Relaxed structures from a DFT study of these cases:
- an O vacancy with added H near the interface of amorphous Al2O3 on amorphous InGaZn4O7
- an O vacancy near the interface of amorphous Al2O3 on amorphous InGaZn4O7

They can include metastable forms and reference structures, such as a clean host or a free molecule. Learned potentials proposed many of the starting structures, and made any amorphous part.

A periodic cell (Al52Ga11HIn11O154Zn44, charge +1), relaxed in r2SCAN:
273
Lattice="11 0 0 0 11 0 0 0 25.5228" pbc="T T T"
Al 3.581 1.33 0.025
Zn 3.521 4.392 0.058
Zn 0.52 1.332 0.225
O 5.527 3.969 0.159
Al 10.611 4.578 0.34
O 8.485 7.623 0.256
Zn 5.007 8.587 0.334
Zn 2.198 6.94 0.358
Ga 6.621 0.471 0.481
Zn 10.474 7.894 0.479
O 6.974 9.697 0.549
In 7.309 5.69 0.554
O 3.14 8.815 0.774
Zn 8.576 2.306 1.381
O 2.903 5.581 1.447
O 5.901 7.141 1.383
O 3.914 1.861 1.68
O 10.379 1.566 1.845
O 7.711 4.019 2.014
O 6.841 1.382 2.07
O 10.736 4.493 2.149
O 0.779 7.59 2.142
In 7.659 8.433 2.102
In 5.629 3.166 2.293
Zn 4.368 6.501 2.413
Zn 1.285 5.7 2.626
Zn 2.304 8.895 2.606
Zn 10.7 10.885 2.803
O 9.503 9.358 2.896
Ga 3.011 0.94 3.038
O 1.638 10.674 3.002
O 8.294 6.735 3.144
Zn 0.307 2.748 3.193
O 4.735 4.812 3.309
In 8.976 4.699 3.588
O 3.685 7.899 3.618
O 6.889 9.612 3.603
Zn 10.518 7.775 3.671
Zn 6.306 0.6 3.785
O 2.134 2.43 3.786
O 4.38 10.953 3.757
O 5.457 2.454 4.388
Zn 5.156 9.006 4.372
O 1.881 5.46 4.484
Ga 8.611 10.017 4.539
In 3.323 3.851 4.736
O 10.277 0.109 4.803
O 10.2 3.297 4.752
Zn 5.642 5.666 4.793
O 9.973 6.206 4.954
Ga 8.046 6.91 5.047
O 0.85 8.393 5.007
O 7.49 4.933 5.132
Zn 2.513 7.303 5.118
O 7.676 0.459 5.274
O 6.239 7.369 5.337
Zn 1.023 10.346 5.325
Zn 4.369 0.662 5.599
O 8.842 8.525 5.63
Zn 9.452 1.568 5.872
In 0.294 4.868 5.856
O 2.517 0.38 6.091
O 4.649 4.599 6.133
In 6.48 3.243 6.162
O 5.08 9.819 6.179
O 1.837 3.655 6.687
O 3.353 7.768 6.801
In 10.655 8.113 6.819
Zn 6.66 10.905 6.87
O 5.401 1.53 7.025
Zn 1.557 1.712 6.996
O 8.14 2.315 7.147
Zn 5.393 8.116 7.054
Zn 3.001 9.707 7.282
O 0.731 6.318 7.424
O 0.933 9.676 7.428
O 10.746 1.585 7.577
Zn 4.812 5.168 7.985
O 9.166 4.896 8.186
Zn 2.476 6.899 8.242
Zn 9.666 3.032 8.323
O 6.375 4.088 8.256
O 5.792 6.825 8.409
O 6.916 9.854 8.445
Zn 4.272 1.231 8.55
Ga 2.087 3.902 8.537
Zn 0.148 10.96 8.638
Zn 7.487 5.655 8.702
In 8.549 8.651 8.721
Zn 7.014 2.342 8.785
O 2.629 2.182 8.908
O 3.962 10.348 8.864
Zn 10.607 5.758 8.983
O 3.245 5.194 9.129
O 0.561 4.099 9.525
O 9.656 10.238 9.751
O 5.722 1.448 9.923
O 2.499 7.778 9.917
H 10.657 7.962 9.962
O 8.685 2.257 10.054
Zn 5.867 10.316 10.065
O 7.763 7.152 10.157
O 1.29 0.037 10.256
Zn 5.744 7.379 10.283
O 10.735 7.111 10.429
In 2.996 9.711 10.61
Ga 8.694 0.491 10.77
In 2.216 1.773 10.992
Zn 3.63 5.133 11.167
O 4.928 8.901 11.181
Ga 1.439 7.308 11.297
Ga 5.44 2.444 11.418
Ga 8.417 3.543 11.384
O 6.633 3.894 11.383
Zn 10.933 10.13 11.439
O 7.242 10.655 11.421
Zn 0.488 4.398 11.455
O 3.775 3.233 11.569
O 9.593 4.929 11.652
Zn 8.857 7.084 11.729
O 3.588 0.381 11.801
O 5.072 6.232 11.836
O 1.838 5.725 12.117
O 1.302 8.925 12.097
O 9.878 0.541 12.177
O 0.811 2.681 12.243
O 9.436 8.719 12.62
Zn 6.457 5.314 12.792
Zn 4.809 7.911 12.916
O 8.472 2.607 13.012
Zn 7.813 9.729 13.002
O 5.653 1.643 13.171
Ga 10.253 2.027 13.22
Al 4.162 0.522 13.433
O 8.052 6.269 13.519
Zn 9.736 5.343 13.69
Zn 0.023 8.623 13.691
O 3.068 7.525 13.836
Zn 4.328 3.249 14.055
Al 2.075 6.054 14.073
O 6.413 8.364 14.058
Ga 7.084 2.404 14.202
Zn 1.643 2.651 14.193
O 0.255 6.683 14.168
O 3.236 1.618 14.343
O 6.205 4.094 14.338
O 2.756 4.399 14.26
O 4.267 9.956 14.308
O 10.512 3.767 14.357
O 0.225 1.272 14.517
O 7.231 10.691 14.613
O 1.263 9.624 14.849
Al 7.612 7.328 14.928
Al 2.888 8.906 14.924
Al 5.829 9.763 15.239
Al 0.381 10.976 15.605
O 7.799 1.895 15.819
O 9.113 7.799 15.788
Al 8.139 0.186 16.015
O 4.334 5.691 15.999
O 1.81 6.015 15.962
Al 0.163 6.731 16.014
O 9.713 10.404 15.961
Al 10.752 3.773 16.092
Al 5.896 4.796 16.056
O 4.605 3.242 16.152
Al 2.977 4.41 16.157
O 6.818 6.392 16.164
O 1.484 3.245 16.257
O 5.327 0.151 16.543
O 10.109 5.418 16.562
O 3.196 8.399 16.575
O 6.417 8.904 16.678
O 7.383 4.173 16.985
Al 9.73 8.945 16.972
O 0.883 0.511 17.122
Al 4.831 1.773 17.104
O 0.339 8.193 17.056
O 9.842 2.88 17.24
Al 3.501 6.488 17.398
Al 1.6 1.988 17.54
Al 8.568 5.359 17.533
Al 7.944 2.554 17.556
O 7.726 0.004 17.745
Al 6.414 7.451 17.766
Al 1.93 8.649 17.818
O 3.273 1.524 17.927
O 3.049 4.722 17.926
Al 6.069 10.241 17.974
O 6.153 2.333 18.209
O 5.026 6.527 18.404
O 7.781 6.599 18.531
O 2.412 7.19 18.618
O 9.46 9.411 18.664
O 2.224 10.016 18.847
O 1.08 2.932 18.93
O 5.93 8.803 19.045
O 8.778 1.895 19.097
Al 10.191 3.065 19.104
O 9.159 4.567 19.088
Al 8.925 0.129 19.249
O 5.074 0.128 19.321
Al 3.313 0.342 19.255
Al 2.482 4.181 19.482
Al 5.71 3.085 19.724
O 6.43 4.682 20.046
O 3.906 3.085 20.087
O 1.097 5.282 20.062
Al 8.157 5.61 20.137
Al 5.162 5.919 20.058
O 0.702 8.396 20.144
Al 9.976 8.492 20.067
O 10.653 0.231 20.264
Al 1.985 6.95 20.323
Al 1.166 10.126 20.419
O 9.301 6.983 20.457
Al 4.991 8.639 20.544
O 3.538 5.564 20.617
O 7.734 10.784 20.56
O 2.42 0.415 20.796
Al 6.084 0.33 20.865
O 10.501 3.011 20.945
O 3.266 8.326 20.971
O 5.865 2.052 21.151
O 5.818 7.156 21.161
Al 0.535 4.349 21.422
Al 10.715 1.409 21.673
O 9.492 9.164 21.654
O 5.261 9.967 21.65
Al 4.195 2.6 21.828
O 2.151 3.746 22.041
O 8.35 5.518 22.004
O 1.788 6.619 22.132
Al 8.996 7.267 22.184
Al 8.369 10.446 22.24
O 0.918 10.049 22.372
O 9.209 1.086 22.53
Al 3.239 5.322 22.495
Al 2.31 0.303 22.594
Al 2.926 8.056 22.741
O 3.923 1.129 22.781
O 4.654 4.055 22.78
O 1.032 1.607 22.945
O 6.802 0.296 22.987
O 10.754 4.783 22.974
Al 5.923 7.213 23.037
O 7.601 7.895 23.013
O 4.164 6.814 23.139
Al 8.918 4.554 23.326
O 10.392 7.463 23.282
O 7.509 3.349 23.368
Al 10.579 9.279 23.382
Al 5.031 10.541 23.379
Al 7.866 1.634 23.531
O 3.223 9.823 23.489
Al 0.778 6.338 23.661
Al 1.609 3.258 23.782
Al 5.984 4.178 23.927
O 8.921 9.891 23.916
O 2.239 5.083 24.089
O 6.473 5.842 24.103
O 5.715 8.835 24.078
O 1.891 7.847 24.219
Al 7.669 8.817 24.572
O 3.009 2.741 24.754
Al 2.068 9.552 25.003
O 5.014 0.39 25.078
O 0.369 3.163 25.134
O 9.001 4.719 25.112
O 0.247 9.504 25.104
O 7.994 1.452 25.254
O 0.292 6.139 25.439
O 2.128 0.312 25.475

A periodic cell (Al52Ga11HIn11O154Zn44, charge +1), relaxed in r2SCAN:
273
Lattice="11 0 0 0 11 0 0 0 25.5228" pbc="T T T"
Al 3.587 1.329 0.03
Zn 3.533 4.403 0.049
Zn 0.525 1.333 0.213
O 5.537 3.97 0.151
O 8.49 7.623 0.249
Al 10.616 4.579 0.34
Zn 5.019 8.589 0.336
Zn 2.195 6.947 0.361
Ga 6.631 0.472 0.475
In 7.318 5.688 0.54
Zn 10.478 7.896 0.463
O 6.977 9.697 0.546
O 3.152 8.818 0.773
Zn 8.585 2.306 1.381
O 2.913 5.588 1.44
O 5.922 7.14 1.393
O 3.931 1.841 1.69
O 10.392 1.57 1.841
O 7.726 4.03 2.01
O 6.851 1.384 2.061
O 0.794 7.582 2.13
In 7.674 8.434 2.095
O 10.747 4.492 2.151
In 5.644 3.169 2.28
Zn 4.375 6.505 2.41
Zn 1.302 5.693 2.625
Zn 2.313 8.887 2.606
Zn 10.727 10.886 2.79
O 9.518 9.371 2.87
O 1.66 10.668 3
Ga 3.031 0.93 3.051
Zn 0.324 2.738 3.191
O 8.379 6.758 3.151
O 4.726 4.805 3.288
In 8.994 4.698 3.589
Zn 10.5 7.758 3.634
O 3.705 7.904 3.621
O 6.908 9.627 3.588
Zn 6.303 0.627 3.788
O 2.145 2.409 3.805
O 4.39 10.948 3.804
O 5.498 2.478 4.368
Zn 5.202 8.991 4.364
O 1.891 5.444 4.483
Ga 8.634 10.028 4.513
O 10.21 3.291 4.748
In 3.34 3.833 4.74
O 10.299 0.114 4.787
Zn 5.672 5.621 4.755
O 9.984 6.211 5.013
O 0.851 8.377 4.968
O 7.513 4.923 5.128
Ga 8.065 6.909 5.055
Zn 2.512 7.294 5.096
O 7.719 0.496 5.228
O 6.244 7.336 5.29
Zn 1.01 10.32 5.329
O 8.842 8.54 5.613
Zn 4.346 0.54 5.664
Zn 9.466 1.578 5.866
In 0.312 4.837 5.862
O 4.664 4.604 6.126
O 2.504 0.3 6.153
In 6.483 3.225 6.166
O 5.23 9.773 6.205
O 1.86 3.62 6.678
O 3.317 7.788 6.794
In 10.644 8.042 6.752
Zn 6.705 10.947 6.81
O 5.376 1.511 7.01
Zn 1.566 1.686 7.011
Zn 5.335 8.018 6.988
O 8.124 2.274 7.174
O 0.73 6.272 7.419
O 0.855 9.639 7.424
Zn 2.886 9.664 7.404
O 10.739 1.581 7.562
Zn 4.799 5.15 7.99
O 6.361 4.075 8.249
O 9.156 4.883 8.222
Zn 2.452 6.867 8.231
Zn 9.676 3.028 8.348
O 5.783 6.824 8.404
Ga 2.078 3.876 8.537
O 7.148 10.097 8.522
Zn 4.269 1.2 8.555
Zn 0.102 10.951 8.628
Zn 7.47 5.637 8.711
Zn 7.011 2.356 8.819
H 7.961 10.546 8.814
O 2.62 2.148 8.896
O 3.988 10.306 8.893
Zn 10.599 5.769 9.03
In 8.896 8.36 8.968
O 3.229 5.177 9.115
O 0.54 4.051 9.509
O 9.557 10.309 9.728
O 5.702 1.455 9.94
O 2.471 7.756 9.894
O 8.667 2.258 10.078
O 1.266 0.004 10.223
O 7.712 7.101 10.23
Zn 5.822 10.363 10.167
Zn 5.715 7.361 10.29
O 10.562 7.134 10.386
In 2.962 9.664 10.648
Ga 8.69 0.542 10.889
In 2.172 1.749 10.981
Ga 1.222 7.318 11.143
Zn 3.551 5.17 11.188
O 4.925 8.899 11.189
Ga 5.395 2.485 11.417
Ga 8.39 3.54 11.408
O 6.612 3.909 11.382
Zn 0.477 4.418 11.441
Zn 10.89 10.062 11.392
O 3.723 3.244 11.532
O 7.234 10.672 11.474
O 9.58 4.884 11.701
Zn 8.974 7.034 11.726
O 3.553 0.367 11.803
O 5.041 6.227 11.841
O 1.785 5.786 12.078
O 1.289 8.899 12.065
O 9.954 0.541 12.189
O 0.808 2.7 12.246
O 9.437 8.74 12.613
Zn 6.453 5.339 12.789
Zn 4.79 7.897 12.928
O 8.445 2.535 12.994
Zn 7.79 9.677 13.026
O 5.622 1.661 13.162
Ga 10.257 2.045 13.236
Al 4.14 0.533 13.431
O 8.044 6.282 13.527
Zn 9.72 5.353 13.716
Zn 0.04 8.638 13.672
O 3.068 7.539 13.85
Al 2.049 6.082 14.023
Zn 4.322 3.264 14.071
O 6.403 8.37 14.063
Ga 7.065 2.396 14.201
Zn 1.645 2.671 14.179
O 2.748 4.426 14.233
O 0.233 6.698 14.168
O 6.208 4.1 14.333
O 4.26 9.971 14.311
O 3.227 1.632 14.351
O 10.47 3.76 14.362
O 0.229 1.299 14.538
O 7.222 10.7 14.616
O 1.266 9.639 14.845
Al 7.605 7.333 14.934
Al 2.887 8.916 14.931
Al 5.817 9.779 15.244
Al 0.382 10.988 15.605
O 7.789 1.901 15.821
O 9.099 7.809 15.799
O 1.803 6.026 15.942
Al 8.137 0.194 16.014
O 4.334 5.705 15.995
Al 0.16 6.738 16.011
O 9.713 10.415 15.961
O 4.604 3.257 16.148
Al 10.741 3.774 16.09
Al 2.955 4.448 16.138
Al 5.893 4.802 16.054
O 1.479 3.263 16.246
O 6.816 6.398 16.173
O 5.321 0.162 16.546
O 10.105 5.423 16.558
O 3.196 8.409 16.583
O 6.404 8.912 16.68
O 7.38 4.18 16.986
Al 9.729 8.955 16.971
O 0.887 0.518 17.123
Al 4.827 1.787 17.1
O 0.337 8.201 17.054
O 9.838 2.881 17.241
Al 3.507 6.505 17.397
Al 1.601 2.001 17.528
Al 8.563 5.369 17.53
Al 7.94 2.56 17.556
O 7.724 0.009 17.745
Al 6.415 7.46 17.768
Al 1.925 8.656 17.821
O 3.272 1.536 17.924
O 3.043 4.739 17.913
Al 6.066 10.249 17.973
O 6.15 2.34 18.21
O 5.027 6.538 18.407
O 7.78 6.606 18.535
O 2.411 7.196 18.618
O 9.46 9.419 18.665
O 2.223 10.024 18.848
O 1.079 2.943 18.921
O 5.935 8.813 19.049
O 8.774 1.902 19.1
Al 10.189 3.07 19.101
O 9.161 4.574 19.085
Al 8.923 0.135 19.247
O 5.07 0.134 19.32
Al 3.309 0.353 19.25
Al 2.482 4.19 19.467
Al 5.709 3.092 19.724
O 6.431 4.688 20.048
O 3.904 3.096 20.08
O 1.103 5.286 20.064
Al 8.161 5.616 20.135
Al 5.165 5.926 20.058
O 0.704 8.402 20.144
Al 9.978 8.499 20.065
O 10.654 0.236 20.263
Al 1.989 6.955 20.323
Al 1.167 10.133 20.418
O 9.305 6.989 20.457
Al 4.992 8.647 20.544
O 3.541 5.572 20.617
O 7.732 10.79 20.561
O 2.419 0.426 20.795
Al 6.082 0.337 20.861
O 10.507 3.013 20.942
O 3.268 8.332 20.972
O 5.857 2.057 21.15
O 5.82 7.164 21.16
Al 0.545 4.346 21.42
Al 10.719 1.411 21.672
O 9.495 9.169 21.654
O 5.263 9.975 21.651
Al 4.182 2.608 21.823
O 2.162 3.741 22.043
O 8.357 5.521 22.003
O 1.792 6.623 22.131
Al 9.002 7.27 22.183
Al 8.37 10.451 22.238
O 0.921 10.055 22.37
O 9.213 1.089 22.528
Al 3.244 5.327 22.492
Al 2.313 0.307 22.593
Al 2.93 8.06 22.741
O 3.921 1.136 22.783
O 4.656 4.059 22.777
O 6.806 0.3 22.991
O 1.033 1.61 22.95
O 10.763 4.785 22.969
Al 5.925 7.218 23.034
O 7.606 7.898 23.011
O 4.167 6.818 23.139
Al 8.929 4.553 23.319
O 10.397 7.467 23.282
O 7.516 3.352 23.362
Al 10.582 9.284 23.377
Al 5.034 10.548 23.378
Al 7.872 1.638 23.529
O 3.227 9.826 23.488
Al 0.783 6.34 23.658
Al 1.617 3.26 23.785
Al 5.99 4.179 23.917
O 8.924 9.894 23.915
O 2.245 5.085 24.087
O 6.474 5.845 24.098
O 5.718 8.837 24.076
O 1.895 7.849 24.219
Al 7.672 8.82 24.567
O 3.012 2.744 24.768
Al 2.076 9.554 25.003
O 5.02 0.392 25.077
O 0.374 3.166 25.133
O 9.009 4.719 25.105
O 0.253 9.509 25.1
O 8.005 1.456 25.252
O 0.295 6.139 25.435
O 2.134 0.313 25.475

A periodic cell (Al52Ga11HIn11O154Zn44, charge +3), relaxed in HSE06:
273
Lattice="11 0 0 0 11 0 0 0 25.5228" pbc="T T T"
Al 3.658 1.332 0.008
Zn 3.643 4.372 0.025
Zn 0.588 1.328 0.116
O 5.637 3.969 0.138
Zn 2.368 6.878 0.202
Al 10.68 4.601 0.303
O 8.564 7.652 0.279
Zn 5.107 8.627 0.338
Zn 10.57 7.898 0.374
Ga 6.697 0.489 0.475
In 7.391 5.727 0.476
O 7.037 9.71 0.577
O 3.225 8.793 0.724
Zn 8.668 2.33 1.342
O 3.049 5.6 1.405
O 6.047 7.168 1.391
O 4.042 1.882 1.66
O 10.479 1.591 1.795
O 7.825 4.08 1.998
O 6.952 1.39 2.075
O 10.821 4.541 2.121
O 0.87 7.601 2.074
In 7.753 8.469 2.124
In 5.787 3.19 2.252
Zn 4.498 6.515 2.375
Zn 1.406 5.731 2.515
Zn 2.392 8.882 2.53
Zn 10.742 10.916 2.72
O 9.579 9.388 2.941
Ga 3.137 0.971 2.998
O 1.745 10.704 2.984
Zn 0.397 2.785 3.12
O 4.92 4.847 3.3
O 8.456 6.838 3.269
Zn 10.593 7.767 3.528
In 9.049 4.772 3.569
O 3.848 7.948 3.563
O 7.037 9.651 3.683
O 4.48 0.054 3.836
Zn 6.428 0.654 3.84
O 2.243 2.444 3.772
O 5.697 2.521 4.375
O 2.055 5.473 4.396
Zn 5.295 9.015 4.397
In 3.492 3.864 4.605
Ga 8.749 10.035 4.62
O 10.284 3.37 4.678
O 10.37 0.16 4.755
Zn 5.79 5.677 4.839
O 1.049 8.464 4.811
O 10.163 6.314 5.019
Zn 2.699 7.33 5.031
Zn 1.195 10.421 4.993
O 7.67 4.991 5.219
Ga 8.161 6.978 5.166
O 7.805 0.456 5.44
O 6.35 7.379 5.449
Zn 4.383 0.558 5.716
In 0.491 4.843 5.688
O 8.974 8.574 5.818
Zn 9.508 1.581 5.902
O 4.718 4.563 6.104
O 2.51 0.234 6.173
In 6.562 3.254 6.175
O 5.156 9.799 6.188
In 10.884 7.978 6.487
O 1.825 3.575 6.66
O 3.352 7.747 6.793
Zn 6.712 10.793 6.924
Zn 1.582 1.65 6.981
O 5.49 1.523 7.098
H 8.699 5.274 7.093
O 8.337 2.598 7.233
Zn 5.416 8.135 7.153
O 0.729 6.227 7.364
Zn 2.888 9.608 7.374
O 10.78 1.36 7.537
O 0.894 9.307 7.633
O 8.818 5.959 7.768
Zn 4.672 5.055 7.987
Zn 2.445 6.886 8.235
O 6.375 4.145 8.269
Zn 9.851 2.711 8.537
Ga 1.899 3.859 8.503
O 5.474 6.788 8.529
O 6.726 9.63 8.462
Zn 4.218 1.262 8.569
Zn 0.163 10.753 8.605
Zn 6.963 2.39 8.784
Zn 7.186 5.822 8.836
Zn 10.455 5.863 8.843
O 2.514 2.165 8.91
O 3.828 10.379 8.926
O 3.07 5.104 9.108
O 0.191 4.029 9.281
In 8.133 8.888 9.721
O 9.562 10.335 9.687
O 2.493 7.689 9.946
O 5.704 1.437 9.96
O 8.601 2.266 10.098
Zn 5.603 10.345 10.055
O 10.489 7.05 10.316
O 1.198 10.991 10.272
O 7.535 7.063 10.366
Zn 5.332 7.303 10.361
In 2.849 9.635 10.688
Ga 8.645 0.548 10.831
In 2.143 1.706 11.008
Ga 1.135 7.27 11.084
O 7.318 10.334 11.204
Zn 3.43 5.103 11.252
O 4.807 8.92 11.251
Ga 5.331 2.455 11.441
O 6.523 3.898 11.398
Zn 0.329 4.399 11.354
Zn 10.83 10.074 11.433
O 3.659 3.187 11.489
Ga 8.279 3.518 11.473
O 9.47 4.861 11.692
Zn 8.978 6.902 11.737
O 3.506 0.334 11.814
O 4.901 6.18 11.931
O 1.653 5.724 12.025
O 1.191 8.838 12.023
O 0.685 2.682 12.123
O 9.794 0.498 12.213
O 9.377 8.687 12.523
Zn 6.374 5.337 12.832
O 8.395 2.516 13.019
Zn 4.718 7.896 12.996
Zn 7.758 9.633 13.041
O 5.623 1.58 13.133
Ga 10.214 2.016 13.224
Al 4.108 0.502 13.436
O 7.996 6.244 13.56
Zn 10.98 8.585 13.652
Zn 9.646 5.293 13.802
O 2.971 7.517 13.841
Al 1.962 6.055 14.017
O 0.153 6.665 14.14
O 6.378 8.357 14.066
Ga 7.012 2.355 14.229
Zn 1.606 2.668 14.173
Zn 4.294 3.255 14.159
O 2.704 4.415 14.203
O 3.211 1.643 14.307
O 6.163 4.057 14.344
O 4.218 9.944 14.333
O 0.268 1.219 14.419
O 10.463 3.698 14.359
O 7.199 10.689 14.587
O 1.21 9.592 14.826
Al 2.828 8.879 14.945
Al 7.572 7.321 14.961
Al 5.793 9.77 15.256
Al 0.363 10.97 15.572
O 7.773 1.873 15.824
O 9.099 7.801 15.782
O 1.709 5.979 15.896
O 9.692 10.405 15.936
Al 8.107 0.165 16.012
O 4.295 5.692 15.983
Al 0.091 6.738 15.993
Al 10.738 3.767 16.095
Al 2.887 4.481 16.133
Al 5.861 4.779 16.084
O 1.468 3.244 16.233
O 4.607 3.243 16.184
O 6.77 6.382 16.177
O 5.338 0.151 16.547
O 10.054 5.402 16.512
O 3.167 8.371 16.582
O 6.443 8.905 16.667
O 7.37 4.159 16.986
Al 9.723 8.954 16.967
O 0.884 0.525 17.068
Al 4.843 1.773 17.134
O 0.318 8.175 17.055
O 9.83 2.882 17.24
Al 3.542 6.499 17.423
Al 1.61 1.984 17.519
Al 8.564 5.322 17.546
Al 7.946 2.538 17.561
O 7.736 0.003 17.748
Al 6.437 7.446 17.768
Al 1.904 8.626 17.835
O 3.277 1.516 17.925
O 3.023 4.751 17.897
Al 6.09 10.237 17.977
O 6.167 2.328 18.228
O 5.058 6.511 18.405
O 7.805 6.589 18.518
O 2.433 7.183 18.623
O 9.479 9.426 18.658
O 2.218 10.021 18.824
O 1.091 2.938 18.901
O 5.948 8.794 19.029
O 8.796 1.893 19.098
Al 10.206 3.058 19.105
O 9.185 4.566 19.095
Al 8.947 0.132 19.25
Al 3.326 0.324 19.236
O 5.087 0.114 19.312
Al 2.5 4.178 19.448
Al 5.735 3.105 19.732
O 3.93 3.119 20.069
O 6.466 4.695 20.058
O 1.15 5.268 20.072
Al 8.193 5.623 20.136
Al 5.206 5.934 20.071
O 0.731 8.396 20.127
Al 10.005 8.511 20.058
O 10.681 0.229 20.255
Al 2.031 6.942 20.323
O 9.306 7.015 20.447
Al 1.192 10.128 20.408
Al 5.029 8.657 20.54
O 3.584 5.589 20.624
O 7.757 10.789 20.559
Al 6.108 0.345 20.85
O 2.449 0.421 20.777
O 10.554 2.997 20.944
O 3.304 8.344 20.953
O 5.868 2.06 21.143
O 5.863 7.18 21.161
Al 0.602 4.321 21.417
O 5.304 9.982 21.647
Al 10.765 1.393 21.669
O 9.534 9.176 21.655
Al 4.195 2.625 21.817
O 8.416 5.528 21.997
O 2.222 3.732 22.052
O 1.84 6.626 22.121
Al 9.039 7.28 22.178
Al 8.403 10.458 22.233
O 0.963 10.064 22.346
O 9.26 1.083 22.525
Al 3.301 5.345 22.484
Al 2.36 0.308 22.57
Al 2.972 8.08 22.713
O 3.954 1.148 22.781
O 4.704 4.066 22.778
O 6.85 0.314 22.982
O 1.077 1.603 22.96
O 10.827 4.787 22.957
Al 5.97 7.244 23.029
O 7.658 7.893 23.032
O 4.21 6.85 23.139
O 7.585 3.36 23.348
Al 8.998 4.553 23.294
O 10.436 7.478 23.277
Al 10.624 9.3 23.349
Al 5.087 10.563 23.368
Al 7.92 1.643 23.514
O 3.274 9.842 23.474
Al 0.821 6.348 23.619
Al 1.674 3.273 23.778
Al 6.06 4.184 23.888
O 8.967 9.905 23.912
O 2.322 5.105 24.084
O 6.503 5.856 24.084
O 5.788 8.863 24.078
O 1.923 7.879 24.175
Al 7.727 8.833 24.574
O 3.05 2.741 24.77
Al 2.136 9.562 24.979
O 5.091 0.399 25.075
O 0.425 3.182 25.112
O 9.071 4.745 25.079
O 0.311 9.552 25.068
O 8.049 1.476 25.238
O 0.381 6.144 25.404
O 2.216 0.305 25.517
